Relaxed structures from a DFT study of a vacancy of N at the 180° domain wall on (10-10) in wurtzite AlN

They can include metastable forms and reference structures, such as a clean host or a free molecule. Learned potentials proposed many of the starting structures, and made any amorphous part.

The defect with the wall at one place (Al108N107, charge +3), relaxed in r2SCAN+rVV10:
215
Lattice="9.9454 0 0 0 9.3111 0 -0.0006 1.5534 24.2525" pbc="T T T"
N 2.703 2.243 0.939
N 7.676 2.243 0.939
N 2.703 5.346 0.94
N 7.674 5.346 0.943
N 2.703 8.45 0.939
N 7.676 8.45 0.939
Al 4.623 2.243 0.956
Al 9.595 2.243 0.956
Al 4.623 5.346 0.958
Al 9.593 5.346 0.962
Al 4.623 8.45 0.956
Al 9.595 8.45 0.956
N 0.235 0.691 1.809
Al 2.122 0.691 1.805
N 5.208 0.691 1.81
Al 7.094 0.691 1.805
N 0.235 3.793 1.81
Al 2.121 3.794 1.806
N 5.207 3.794 1.811
Al 7.093 3.794 1.806
N 0.235 6.899 1.811
Al 2.121 6.899 1.806
N 5.207 6.899 1.811
Al 7.093 6.899 1.807
N 2.715 0.691 3.599
Al 4.61 0.691 3.605
N 7.688 0.691 3.599
Al 9.583 0.691 3.604
N 2.715 3.795 3.6
Al 4.61 3.794 3.605
N 7.688 3.794 3.6
Al 9.582 3.794 3.605
N 2.715 6.899 3.6
Al 4.61 6.899 3.605
N 7.688 6.899 3.601
Al 9.582 6.899 3.605
N 0.229 2.243 4.492
Al 2.124 2.243 4.479
N 5.201 2.243 4.494
Al 7.095 2.243 4.479
N 0.229 5.346 4.491
Al 2.123 5.347 4.478
N 5.201 5.346 4.493
Al 7.096 5.346 4.479
N 0.229 8.451 4.492
Al 2.123 8.451 4.478
N 5.201 8.451 4.493
Al 7.095 8.451 4.479
N 2.721 2.243 6.284
Al 4.607 2.243 6.28
N 7.693 2.243 6.284
Al 9.578 2.243 6.276
N 2.721 5.347 6.283
Al 4.606 5.346 6.278
N 7.692 5.347 6.283
Al 9.578 5.346 6.275
N 2.721 8.451 6.283
Al 4.607 8.451 6.278
N 7.692 8.451 6.284
Al 9.578 8.452 6.275
Al 2.135 0.691 7.128
Al 7.107 0.692 7.13
Al 2.135 3.796 7.128
Al 7.107 3.795 7.13
N 0.216 6.899 7.145
Al 2.137 6.899 7.127
Al 7.106 6.899 7.128
N 0.215 0.692 7.151
N 5.187 0.691 7.155
N 0.215 3.794 7.151
N 5.187 3.795 7.154
N 5.186 6.899 7.152
Al 0.313 0.694 9.003
N 2.23 0.69 9.03
Al 5.288 0.691 9.009
N 7.205 0.692 9.03
Al 0.313 3.793 9.002
N 2.23 3.797 9.03
Al 5.288 3.796 9.009
N 7.205 3.794 9.03
Al 0.31 6.899 8.992
N 2.226 6.899 9.032
Al 5.285 6.899 9.006
N 7.202 6.899 9.028
Al 2.825 2.243 9.848
N 4.708 2.243 9.901
Al 7.792 2.243 9.86
N 9.68 2.243 9.904
Al 2.822 5.349 9.857
N 4.705 5.349 9.901
Al 7.785 5.348 9.859
N 9.672 5.348 9.887
Al 2.822 8.449 9.858
N 4.705 8.449 9.901
N 9.672 8.449 9.887
Al 7.785 8.45 9.859
Al 0.341 5.375 11.625
Al 0.341 8.423 11.625
Al 0.358 2.244 11.651
N 2.24 2.244 11.687
Al 5.327 2.244 11.658
N 7.219 2.244 11.695
N 2.227 5.346 11.701
N 7.217 5.347 11.693
Al 5.323 5.36 11.659
Al 5.323 8.438 11.659
N 2.227 8.452 11.701
N 7.217 8.451 11.693
Al 2.858 3.79 12.518
Al 2.858 10.008 12.518
N 4.731 3.799 12.569
Al 7.786 3.794 12.558
N 9.697 3.791 12.579
Al 2.835 6.899 12.569
N 4.731 6.899 12.594
Al 7.795 6.899 12.568
N 9.705 6.899 12.598
N 4.731 9.999 12.569
Al 7.786 10.004 12.558
N 9.697 10.008 12.578
Al 0.5 4.11 14.182
Al 0.5 9.689 14.181
Al 5.281 3.869 14.329
Al 5.281 9.93 14.329
N 2.284 3.784 14.387
N 7.205 3.815 14.367
Al 0.338 6.899 14.377
N 2.231 6.899 14.386
Al 5.338 6.899 14.367
N 7.237 6.899 14.385
N 2.283 10.014 14.387
N 7.205 9.983 14.367
Al 2.894 2.244 15.285
N 4.862 2.244 15.281
Al 7.16 2.244 15.282
Al 7.794 5.348 15.288
N 9.707 5.337 15.29
Al 2.864 5.379 15.31
N 4.738 5.363 15.286
Al 2.864 8.419 15.31
N 4.738 8.436 15.286
Al 7.794 8.45 15.288
N 9.707 8.461 15.29
N 2.285 2.244 17.064
N 7.208 2.244 17.097
N 7.233 5.344 17.068
Al 0.367 5.357 17.1
N 2.253 5.351 17.073
Al 5.337 5.359 17.092
Al 0.367 8.442 17.1
N 2.253 8.448 17.073
Al 5.337 8.44 17.092
N 7.233 8.455 17.068
Al 5.286 2.244 17.176
Al 0.511 2.244 17.505
Al 2.867 3.841 18.008
N 4.738 3.812 17.983
Al 7.796 3.805 17.993
N 9.703 3.808 17.978
Al 2.845 6.899 18
N 4.737 6.899 17.968
Al 7.809 6.899 17.991
N 9.709 6.899 17.963
Al 2.867 9.958 18.008
N 4.738 9.987 17.983
Al 7.796 9.993 17.993
N 9.703 9.991 17.978
Al 0.339 3.826 19.85
N 2.23 3.794 19.755
Al 5.323 3.803 19.808
N 7.219 3.797 19.761
Al 0.343 6.9 19.79
N 2.238 6.9 19.761
Al 5.315 6.9 19.789
N 7.211 6.9 19.756
N 2.23 10.005 19.755
Al 5.323 9.996 19.808
N 7.219 10.002 19.761
Al 0.339 9.973 19.85
N 9.697 2.244 20.65
Al 2.833 2.244 20.679
N 4.723 2.244 20.652
Al 7.796 2.244 20.678
N 4.721 5.35 20.659
Al 2.831 5.354 20.682
Al 7.792 5.355 20.68
N 9.686 5.364 20.668
Al 2.831 8.445 20.682
N 4.721 8.449 20.659
Al 7.792 8.444 20.68
N 9.686 8.435 20.668
N 2.22 2.244 22.442
N 7.194 2.244 22.444
N 2.218 5.348 22.445
N 7.191 5.349 22.447
N 2.218 8.452 22.445
N 7.191 8.45 22.447
Al 0.336 2.244 22.489
Al 5.307 2.244 22.481
Al 5.306 5.35 22.483
Al 0.334 5.354 22.492
Al 0.334 8.446 22.493
Al 5.306 8.45 22.483
Al 2.803 3.796 23.33
N 4.72 3.796 23.317
Al 7.772 3.797 23.329
N 9.691 3.796 23.316
Al 2.802 6.9 23.331
N 4.718 6.9 23.32
Al 7.771 6.9 23.334
N 9.69 6.9 23.326
Al 2.803 10.003 23.33
N 4.72 10.004 23.317
Al 7.772 10.003 23.33
N 9.691 10.003 23.316

The defect with the wall at one place (Al108N107, charge +3), relaxed in r2SCAN+rVV10:
215
Lattice="9.9454 0 0 0 9.3111 0 -0.0006 1.5534 24.2525" pbc="T T T"
N 2.738 2.242 0.937
Al 4.655 2.242 0.915
N 7.714 2.242 0.941
Al 9.63 2.242 0.902
N 2.735 5.347 0.94
Al 4.652 5.345 0.919
N 7.71 5.344 0.94
Al 9.627 5.348 0.912
N 2.735 8.448 0.94
Al 9.627 8.447 0.912
Al 4.652 8.45 0.919
N 7.71 8.451 0.94
N 0.268 0.691 1.797
Al 2.155 0.691 1.768
N 5.235 0.692 1.811
Al 7.118 0.692 1.767
N 0.268 3.792 1.797
Al 2.155 3.793 1.768
N 5.235 3.792 1.811
Al 7.118 3.792 1.767
N 0.26 6.897 1.813
Al 2.148 6.897 1.769
N 5.232 6.897 1.811
Al 7.115 6.897 1.757
Al 9.599 0.718 3.534
Al 9.599 3.766 3.534
N 2.723 0.691 3.603
Al 4.617 0.703 3.568
N 7.713 0.689 3.611
N 2.723 3.794 3.603
Al 4.617 3.781 3.568
N 7.712 3.795 3.611
N 2.721 6.898 3.605
Al 4.612 6.898 3.567
N 7.7 6.898 3.596
Al 9.582 6.898 3.56
Al 7.081 5.351 4.428
Al 7.081 8.444 4.428
N 0.235 2.242 4.507
Al 2.145 2.242 4.477
N 5.208 2.242 4.503
Al 7.105 2.242 4.479
Al 2.153 5.347 4.467
N 5.208 5.342 4.479
N 0.242 5.35 4.488
N 0.243 8.445 4.488
Al 2.153 8.449 4.467
N 5.208 8.454 4.479
Al 9.439 5.032 6.091
Al 9.439 8.764 6.091
Al 4.658 5.273 6.239
Al 4.658 8.522 6.239
N 2.702 2.242 6.295
Al 4.601 2.242 6.276
N 7.709 2.242 6.296
Al 9.601 2.242 6.287
N 2.734 5.326 6.277
N 7.656 5.357 6.297
N 7.656 8.438 6.297
N 2.734 8.469 6.277
N 0.232 0.68 7.199
Al 2.146 0.692 7.198
N 5.2 0.706 7.195
Al 7.075 0.722 7.219
N 0.232 3.805 7.199
Al 2.146 3.793 7.198
N 5.2 3.779 7.195
Al 7.075 3.762 7.219
Al 2.777 6.898 7.191
N 5.079 6.898 7.191
Al 7.045 6.898 7.195
N 2.706 0.687 8.978
Al 4.603 0.702 9.001
N 7.686 0.694 8.982
Al 9.572 0.7 9.009
N 2.706 3.798 8.978
Al 4.603 3.783 9.001
N 7.686 3.791 8.982
Al 9.572 3.785 9.009
N 2.731 6.898 9.006
N 7.654 6.898 8.974
Al 4.653 6.898 9.084
Al 9.428 6.898 9.414
N 0.231 2.243 9.873
Al 2.13 2.243 9.9
N 5.202 2.242 9.878
Al 7.094 2.243 9.909
N 0.236 5.334 9.887
Al 2.143 5.336 9.902
N 5.201 5.33 9.892
Al 7.072 5.301 9.917
N 0.236 8.462 9.887
Al 2.143 8.46 9.902
N 5.201 8.466 9.892
Al 7.072 8.494 9.917
N 2.728 2.243 11.665
Al 4.624 2.243 11.698
N 7.701 2.243 11.67
Al 9.596 2.243 11.699
N 2.72 5.345 11.67
Al 4.616 5.339 11.717
N 7.709 5.348 11.664
N 7.709 8.448 11.664
N 2.72 8.451 11.67
Al 4.616 8.457 11.717
Al 9.6 5.316 11.759
Al 9.6 8.48 11.759
N 0.253 3.778 12.577
Al 2.148 3.787 12.589
N 5.219 3.792 12.568
Al 7.108 3.788 12.591
N 0.242 6.898 12.559
Al 2.143 6.898 12.587
N 5.216 6.898 12.561
Al 7.106 6.898 12.588
N 0.253 10.018 12.577
Al 2.148 10.009 12.589
N 5.219 10.004 12.568
Al 7.108 10.008 12.591
N 2.748 3.793 14.356
Al 4.633 3.793 14.392
N 7.721 3.795 14.354
Al 9.606 3.789 14.402
N 2.745 6.898 14.353
Al 4.632 6.898 14.391
N 7.719 6.898 14.351
Al 9.603 6.898 14.398
N 2.748 10.003 14.356
Al 4.633 10.004 14.392
N 7.721 10.002 14.354
Al 9.606 10.008 14.402
N 0.249 2.243 15.236
Al 2.168 2.243 15.243
N 5.221 2.243 15.229
Al 7.137 2.243 15.241
N 0.248 5.346 15.225
Al 2.167 5.346 15.239
N 5.219 5.347 15.226
Al 7.136 5.346 15.239
N 5.219 8.45 15.226
N 0.248 8.45 15.225
Al 2.167 8.451 15.239
Al 7.136 8.45 15.239
Al 0.347 2.243 17.124
N 2.266 2.243 17.105
Al 5.317 2.243 17.119
N 7.237 2.243 17.102
Al 0.345 5.347 17.118
N 2.264 5.347 17.101
Al 5.317 5.347 17.118
N 7.237 5.347 17.1
Al 0.345 8.45 17.118
N 2.264 8.45 17.101
Al 5.317 8.45 17.117
N 7.237 8.45 17.1
Al 2.847 3.795 17.969
N 4.733 3.795 17.972
Al 7.819 3.795 17.968
N 9.705 3.796 17.972
Al 2.846 6.899 17.967
N 4.732 6.899 17.972
Al 7.818 6.899 17.967
N 9.705 6.899 17.97
Al 2.847 10.002 17.969
N 4.733 10.001 17.972
Al 7.819 10.002 17.968
N 9.705 10.001 17.972
Al 0.357 3.796 19.767
N 2.252 3.795 19.762
Al 5.33 3.795 19.767
N 7.225 3.795 19.762
Al 0.357 6.899 19.765
N 2.252 6.899 19.761
Al 5.33 6.899 19.767
N 7.225 6.899 19.761
Al 0.357 10.001 19.767
N 2.252 10.002 19.762
Al 5.33 10.002 19.767
N 7.225 10.002 19.762
Al 2.844 2.243 20.641
Al 7.816 2.243 20.64
Al 2.844 5.347 20.641
Al 7.816 5.347 20.64
Al 2.844 8.45 20.642
Al 7.816 8.45 20.641
N 4.739 2.243 20.655
N 9.711 2.243 20.653
N 4.739 5.347 20.655
N 9.711 5.348 20.653
N 4.739 8.45 20.656
N 9.711 8.45 20.654
Al 0.362 2.242 22.437
N 2.247 2.243 22.445
Al 5.333 2.243 22.44
N 7.219 2.243 22.445
Al 0.362 5.348 22.437
N 2.247 5.347 22.445
Al 5.333 5.348 22.44
N 7.219 5.347 22.445
Al 0.362 8.45 22.438
N 2.247 8.451 22.446
Al 5.333 8.451 22.442
N 7.219 8.451 22.446
Al 2.834 3.795 23.29
N 4.754 3.795 23.314
Al 7.803 3.795 23.289
N 9.723 3.795 23.307
Al 2.833 6.899 23.292
N 4.753 6.899 23.317
Al 7.804 6.898 23.29
N 9.724 6.899 23.313
Al 2.833 10.002 23.291
N 4.753 10.003 23.316
Al 7.804 10.003 23.29
N 9.724 10.002 23.313

The defect with the wall at one place (Al108N107, charge +3), relaxed in r2SCAN+rVV10:
215
Lattice="9.9454 0 0 0 9.3111 0 -0.0006 1.5534 24.2525" pbc="T T T"
N 2.711 2.242 0.939
Al 4.63 2.242 0.942
N 7.683 2.242 0.939
Al 9.602 2.242 0.941
N 2.71 5.346 0.939
Al 4.63 5.346 0.942
N 7.683 5.346 0.939
Al 9.602 5.347 0.941
N 2.711 8.45 0.939
Al 4.63 8.45 0.941
N 7.683 8.45 0.938
Al 9.602 8.45 0.939
N 0.242 0.69 1.806
Al 2.128 0.691 1.792
N 5.214 0.69 1.809
Al 7.1 0.69 1.791
N 0.242 3.794 1.806
Al 2.128 3.794 1.791
N 5.214 3.794 1.808
Al 7.099 3.794 1.79
N 0.242 6.899 1.806
Al 2.128 6.898 1.791
N 5.214 6.898 1.808
Al 7.1 6.898 1.79
N 2.721 0.691 3.6
Al 4.616 0.691 3.591
N 7.694 0.691 3.598
Al 9.588 0.691 3.587
N 2.721 3.795 3.599
Al 4.615 3.794 3.591
N 7.693 3.794 3.598
Al 9.588 3.793 3.586
N 2.721 6.898 3.599
Al 4.615 6.899 3.591
N 7.693 6.899 3.598
Al 9.588 6.9 3.586
N 0.235 2.242 4.489
Al 2.129 2.243 4.464
N 5.206 2.243 4.492
Al 7.099 2.243 4.463
N 0.235 5.346 4.483
Al 2.129 5.346 4.464
N 5.204 5.346 4.491
Al 7.098 5.346 4.462
Al 2.129 8.449 4.464
N 5.206 8.45 4.492
Al 7.099 8.45 4.463
N 0.235 8.451 4.489
Al 9.575 5.346 6.248
N 2.725 2.244 6.284
Al 4.614 2.243 6.268
N 7.697 2.243 6.28
Al 9.579 2.24 6.258
N 2.724 5.346 6.286
Al 4.612 5.346 6.266
N 7.695 5.346 6.278
N 2.726 8.449 6.285
Al 4.614 8.45 6.268
N 7.697 8.45 6.28
Al 9.579 8.453 6.258
Al 2.138 0.691 7.109
Al 7.113 0.691 7.115
N 0.216 3.797 7.136
Al 2.14 3.795 7.117
Al 7.112 3.795 7.116
N 0.216 6.896 7.136
Al 2.14 6.898 7.117
Al 7.112 6.898 7.116
N 0.216 0.691 7.153
N 5.194 0.691 7.154
N 5.192 3.796 7.153
N 5.192 6.897 7.153
Al 0.328 0.691 8.994
N 2.234 0.691 9.024
Al 5.305 0.691 8.999
N 7.22 0.691 9.029
Al 0.298 3.822 8.965
N 2.212 3.794 9.041
Al 5.301 3.809 8.998
N 7.221 3.795 9.027
Al 0.298 6.872 8.965
N 2.212 6.899 9.041
Al 5.301 6.885 8.999
N 7.221 6.898 9.027
Al 2.85 2.24 9.821
Al 2.85 8.454 9.821
N 4.714 2.248 9.884
Al 7.779 2.242 9.866
N 9.678 2.238 9.899
Al 2.822 5.347 9.875
N 4.711 5.347 9.909
Al 7.785 5.347 9.878
N 9.681 5.347 9.918
N 4.714 8.445 9.884
Al 7.779 8.452 9.866
N 9.677 8.455 9.899
Al 0.496 2.558 11.497
Al 0.496 8.136 11.497
Al 5.273 2.315 11.647
Al 5.273 8.379 11.647
N 2.276 2.231 11.701
N 7.194 2.263 11.68
Al 0.331 5.347 11.696
N 2.22 5.347 11.701
Al 5.329 5.347 11.684
N 7.226 5.347 11.699
N 7.194 8.431 11.68
N 2.276 8.463 11.701
Al 2.855 3.827 12.622
N 4.73 3.81 12.599
Al 7.784 3.796 12.6
N 9.699 3.784 12.603
Al 2.855 6.867 12.622
N 4.73 6.884 12.599
Al 7.784 6.898 12.6
N 9.699 6.91 12.603
Al 2.885 10.002 12.597
N 4.851 10.002 12.594
Al 7.158 10.002 12.593
Al 0.363 3.804 14.413
N 2.248 3.798 14.386
Al 5.332 3.806 14.405
N 7.228 3.792 14.381
Al 0.363 6.89 14.413
N 2.248 6.896 14.386
Al 5.332 6.888 14.405
N 7.228 6.902 14.381
N 2.281 10.003 14.379
N 7.204 10.003 14.408
Al 5.282 10.003 14.487
Al 0.508 10.003 14.818
Al 2.863 2.288 15.322
N 4.735 2.259 15.296
Al 7.792 2.253 15.306
N 9.7 2.255 15.291
Al 2.841 5.347 15.314
N 4.733 5.347 15.282
Al 7.805 5.347 15.303
N 9.705 5.347 15.276
Al 2.863 8.406 15.322
N 4.735 8.435 15.296
Al 7.792 8.441 15.306
N 9.7 8.439 15.291
N 2.229 2.242 17.069
N 7.218 2.245 17.073
Al 5.323 2.251 17.119
Al 0.343 5.347 17.102
N 2.237 5.347 17.075
Al 5.315 5.347 17.101
N 7.21 5.347 17.069
Al 5.323 8.444 17.119
N 7.218 8.45 17.073
N 2.229 8.453 17.069
Al 0.339 2.274 17.161
Al 0.34 8.421 17.161
Al 2.829 3.801 18
N 4.721 3.797 17.972
Al 7.79 3.803 17.997
N 9.687 3.811 17.981
Al 2.829 6.893 18
N 4.721 6.897 17.972
Al 7.79 6.892 17.997
N 9.687 6.883 17.981
Al 2.831 10.003 17.997
N 4.724 10.003 17.966
Al 7.794 10.003 17.995
N 9.698 10.003 17.963
Al 0.332 3.802 19.799
N 2.228 3.795 19.762
Al 5.305 3.797 19.79
N 7.201 3.796 19.764
Al 0.332 6.893 19.799
N 2.228 6.899 19.762
Al 5.305 6.897 19.79
N 7.201 6.898 19.764
Al 0.335 10.003 19.795
N 2.23 10.003 19.759
Al 5.306 10.003 19.788
N 7.204 10.003 19.76
Al 2.823 2.244 20.67
N 4.715 2.243 20.655
Al 7.793 2.244 20.669
N 9.687 2.244 20.654
Al 2.822 5.347 20.672
N 4.713 5.347 20.658
Al 7.791 5.347 20.672
N 9.685 5.347 20.664
Al 2.823 8.451 20.67
N 4.715 8.451 20.655
Al 7.793 8.45 20.669
N 9.687 8.451 20.654
N 2.219 2.244 22.445
N 7.192 2.244 22.445
N 2.219 5.348 22.447
N 7.191 5.348 22.448
N 2.219 8.452 22.445
N 7.192 8.451 22.445
Al 0.334 2.244 22.468
Al 5.306 2.244 22.467
Al 0.334 5.348 22.473
Al 5.305 5.348 22.469
Al 0.333 8.451 22.468
Al 5.306 8.451 22.467
Al 2.804 3.795 23.319
N 4.722 3.795 23.316
Al 7.776 3.795 23.318
N 9.695 3.795 23.316
Al 2.804 6.9 23.318
N 4.722 6.9 23.316
Al 7.776 6.9 23.318
N 9.695 6.901 23.316
Al 2.804 10.003 23.318
N 4.723 10.003 23.315
Al 7.776 10.003 23.317
N 9.695 10.003 23.314

The defect with the wall at one place (Al108N107, charge +3), relaxed in r2SCAN+rVV10:
215
Lattice="9.9454 0 0 0 9.3111 0 -0.0006 1.5534 24.2525" pbc="T T T"
N 2.715 2.242 0.938
Al 4.634 2.242 0.94
N 7.687 2.242 0.94
Al 9.606 2.242 0.941
N 2.715 5.346 0.938
Al 4.634 5.346 0.939
N 7.687 5.346 0.939
Al 9.606 5.347 0.941
N 2.715 8.45 0.938
Al 4.634 8.45 0.939
N 7.688 8.45 0.939
Al 9.606 8.45 0.94
N 0.247 0.69 1.807
Al 2.134 0.69 1.792
N 5.22 0.69 1.806
Al 7.106 0.69 1.793
N 0.247 3.794 1.805
Al 2.133 3.795 1.79
N 5.22 3.794 1.805
Al 7.106 3.794 1.792
N 0.247 6.899 1.806
Al 2.134 6.898 1.791
N 5.22 6.898 1.805
Al 7.106 6.898 1.792
N 2.729 0.691 3.598
Al 4.623 0.691 3.588
N 7.702 0.691 3.598
Al 9.595 0.691 3.587
N 2.73 3.795 3.595
Al 4.623 3.795 3.586
N 7.702 3.795 3.597
Al 9.595 3.794 3.586
N 2.73 6.898 3.596
Al 4.623 6.898 3.586
N 7.702 6.898 3.597
Al 9.595 6.899 3.586
N 0.244 2.243 4.488
Al 2.141 2.244 4.465
N 5.216 2.243 4.488
Al 7.113 2.243 4.468
N 0.244 5.346 4.485
Al 2.141 5.346 4.466
N 5.216 5.346 4.487
Al 7.112 5.346 4.467
N 0.244 8.45 4.488
Al 2.141 8.448 4.466
N 5.216 8.449 4.488
Al 7.113 8.449 4.468
Al 9.596 5.346 6.25
N 2.729 2.246 6.281
Al 4.627 2.245 6.257
N 7.703 2.245 6.283
Al 9.597 2.244 6.255
N 2.729 5.346 6.281
Al 4.626 5.346 6.256
N 7.702 5.346 6.282
N 2.729 8.447 6.281
Al 4.627 8.448 6.257
N 7.703 8.448 6.283
Al 9.597 8.448 6.255
Al 2.136 0.691 7.122
Al 7.109 0.691 7.132
Al 2.137 3.798 7.139
Al 7.103 3.796 7.139
Al 2.137 6.895 7.139
Al 7.103 6.896 7.139
N 0.243 0.691 7.175
N 5.219 0.691 7.168
N 0.243 3.798 7.173
N 5.212 3.796 7.175
N 0.243 6.895 7.173
N 5.212 6.897 7.175
N 2.751 0.691 8.945
Al 4.637 0.691 8.931
Al 9.579 0.691 8.928
Al 4.621 3.809 8.942
Al 9.574 3.817 8.922
Al 4.621 6.884 8.942
Al 9.574 6.876 8.922
N 7.702 0.691 8.966
N 2.731 3.8 8.97
N 7.7 3.796 8.967
N 2.731 6.893 8.97
N 7.7 6.897 8.967
N 0.243 2.244 9.81
Al 2.197 2.229 9.77
N 5.186 2.247 9.833
Al 7.108 2.245 9.792
Al 2.149 5.347 9.822
N 5.196 5.346 9.849
Al 7.114 5.347 9.818
N 0.243 8.449 9.81
N 5.186 8.446 9.833
Al 7.108 8.448 9.792
Al 2.197 8.465 9.77
N 0.217 5.346 9.861
Al 0.424 2.535 11.566
Al 0.424 8.159 11.566
N 2.24 2.234 11.724
Al 5.253 2.297 11.674
N 7.229 2.254 11.699
Al 0.308 5.347 11.723
N 2.219 5.347 11.728
Al 5.302 5.347 11.709
N 7.223 5.347 11.718
Al 5.253 8.397 11.674
N 7.229 8.44 11.699
N 2.24 8.46 11.724
Al 2.84 3.822 12.614
N 4.712 3.803 12.598
Al 7.772 3.804 12.599
N 9.669 3.801 12.625
Al 2.84 6.871 12.614
N 4.712 6.891 12.598
Al 7.772 6.89 12.599
N 9.669 6.893 12.625
Al 2.856 10.002 12.593
N 4.801 10.002 12.593
Al 7.238 10.002 12.601
Al 0.353 3.808 14.429
N 2.237 3.797 14.387
Al 5.319 3.805 14.409
N 7.212 3.792 14.384
Al 0.353 6.886 14.429
N 2.237 6.897 14.387
Al 5.319 6.889 14.409
N 7.212 6.902 14.384
N 2.269 10.003 14.385
N 7.195 10.003 14.412
Al 5.271 10.003 14.474
Al 0.5 10.003 14.828
Al 2.854 2.287 15.321
N 4.726 2.256 15.294
Al 7.779 2.256 15.31
N 9.687 2.255 15.295
Al 2.829 5.347 15.312
N 4.722 5.347 15.281
Al 7.79 5.347 15.306
N 9.692 5.347 15.288
Al 2.854 8.407 15.321
N 4.726 8.438 15.294
Al 7.779 8.438 15.31
N 9.687 8.439 15.295
N 2.221 2.242 17.07
Al 5.315 2.249 17.119
N 7.21 2.245 17.077
Al 0.336 5.347 17.109
N 2.23 5.347 17.076
Al 5.306 5.347 17.101
N 7.201 5.347 17.073
Al 5.315 8.445 17.119
N 7.21 8.45 17.077
N 2.221 8.453 17.07
Al 0.333 2.274 17.166
Al 0.333 8.421 17.166
Al 2.823 3.801 18
N 4.714 3.797 17.971
Al 7.782 3.803 18
N 9.679 3.811 17.985
Al 2.823 6.893 18
N 4.714 6.897 17.971
Al 7.782 6.892 18
N 9.679 6.884 17.985
Al 2.825 10.003 17.997
N 4.717 10.003 17.966
Al 7.787 10.003 17.997
N 9.691 10.003 17.965
Al 0.329 3.801 19.802
N 2.224 3.795 19.763
Al 5.301 3.797 19.79
N 7.197 3.796 19.766
Al 0.329 6.893 19.802
N 2.224 6.899 19.763
Al 5.301 6.898 19.79
N 7.197 6.898 19.766
Al 0.332 10.003 19.797
N 2.226 10.003 19.76
Al 5.303 10.003 19.788
N 7.2 10.003 19.762
Al 2.82 2.244 20.67
N 4.712 2.243 20.654
Al 7.79 2.244 20.67
N 9.685 2.244 20.655
Al 2.82 5.347 20.672
N 4.711 5.347 20.657
Al 7.788 5.347 20.674
N 9.682 5.347 20.666
Al 2.82 8.451 20.67
N 4.712 8.451 20.654
Al 7.79 8.45 20.67
N 9.685 8.451 20.655
N 2.22 2.244 22.445
N 7.193 2.244 22.447
N 2.219 5.347 22.447
N 7.191 5.347 22.45
N 2.22 8.452 22.445
N 7.193 8.451 22.447
Al 0.334 2.244 22.469
Al 5.307 2.244 22.466
Al 0.334 5.347 22.474
Al 5.306 5.347 22.468
Al 0.334 8.451 22.469
Al 5.307 8.451 22.466
Al 2.806 3.795 23.318
N 4.724 3.795 23.314
Al 7.777 3.795 23.32
N 9.696 3.794 23.316
Al 2.806 6.9 23.318
N 4.724 6.9 23.314
Al 7.777 6.9 23.319
N 9.696 6.901 23.316
Al 2.806 10.003 23.318
N 4.724 10.003 23.314
Al 7.777 10.003 23.318
N 9.696 10.003 23.314
